Relaxed crystal structures

PbTe3 (P21/m), relaxed in r2SCAN+rVV10:
{"group": "P2_1/m", "cell": {"a": 6.435, "b": 4.514, "c": 10.277, "beta": 106.82}, "sites": [["Pb", "2e", 0.2182, 0.25, 0.4132], ["Te", "2e", 0.687, 0.25, 0.3742], ["Te", "2e", 0.707, 0.25, -0.0642], ["Te", "2e", 1.037, 0.25, 0.8381]]}

PbSe3 (P21/m), relaxed in r2SCAN+rVV10:
{"group": "P2_1/m", "cell": {"a": 6.069, "b": 4.127, "c": 9.779, "beta": 98.15}, "sites": [["Pb", "2e", 0.2222, 0.25, 0.3782], ["Se", "2e", 0.7298, 0.25, 0.424], ["Se", "2e", 0.5398, 0.25, 0.852], ["Se", "2e", 0.7499, 0.25, 0.0525]]}
